Crystal record: TiSeF2 (R3m)

TiSeF2 was derived from TiSeH2 (R3m; itself a constructed crystal) by replacing H by F.

Method
Structure relaxed by r2SCAN in our DFT code. Relaxed separately: the hybrid HSE06 (our DFT code) and PBEsol (GPAW).

Computing times, on virtual CPUs of a shared AMD EPYC server
Method | k-points | One run
r2SCAN (our DFT code) | 9×9×9 | 38 s on 1 CPU
r2SCAN (VASP) | 9×9×9 | not given
PBEsol (GPAW) | 9×9×9 | not given
SCAN (GPAW) | 9×9×9 | not given
HSE06 (our DFT code) | 9×9×9 | 36 s on 4 CPUs
RPA@r2SCAN (VASP) | n/a | not given
One run is the wall time to compute the 4-atom cell from scratch, at fixed geometry with those k-points, plus any analysis of its bands, orbitals and charges, which differs between methods. The RPA's time for a cell covers about twenty starts of its program, on the primitive cell and several k-meshes, which count as one run.

A machine-learned potential finds that this structure, once disturbed, distorts and gains at least 279 meV per atom.

Structure
The crystal is trigonal (R3m). Its primitive cell in POSCAR format:
TiSeF2
1.0
-3.4846 0 0
1.7423 -3.0178 0
1.7423 1.0059 5.7299
F Ti Se
2 1 1
Direct
0.3387 0.6694 0.0081
0.7866 0.3933 0.1798
0.9868 0.9934 0.9802
0.4469 0.2235 0.6704

Properties
Property | Method and value
Band gap (eV) | r2SCAN gives 1.11, HSE06 gives 1.92, PBEsol gives 0.78
Formation energy (eV/atom) | r2SCAN gives −2.368, HSE06 gives −2.255, PBEsol gives −2.142
Volume per atom (Å³) | r2SCAN gives 15.06, HSE06 gives 16.84, PBEsol gives 14.37
Harmonic-mean hole mass (m_e) | HSE06 gives 0.74
Highest TO phonon at Γ (cm⁻¹) | r2SCAN gives 553, HSE06 gives 552, PBEsol gives 557

In r2SCAN the gap is direct; the valence edge is mainly Ti d and Se p; the conduction edge is mainly Ti d. PBEsol+D3(BJ) in our DFT code has no result, as it relaxes the crystal to another structure. TM in the program VASP has no result, as it relaxes the crystal to another structure.

Stability
At 0 K, r2SCAN finds no imaginary vibration at the zone centre, though HSE06 finds it unstable against strain. The RPA's numerical error is about 5 meV per atom in a crystal with a clear gap and 15 in one without, or at times three times that, so it doesn't resolve smaller differences. In RPA@r2SCAN (VASP), at the r2SCAN geometry, this crystal's formation energy from the elements is −2.203 eV/atom.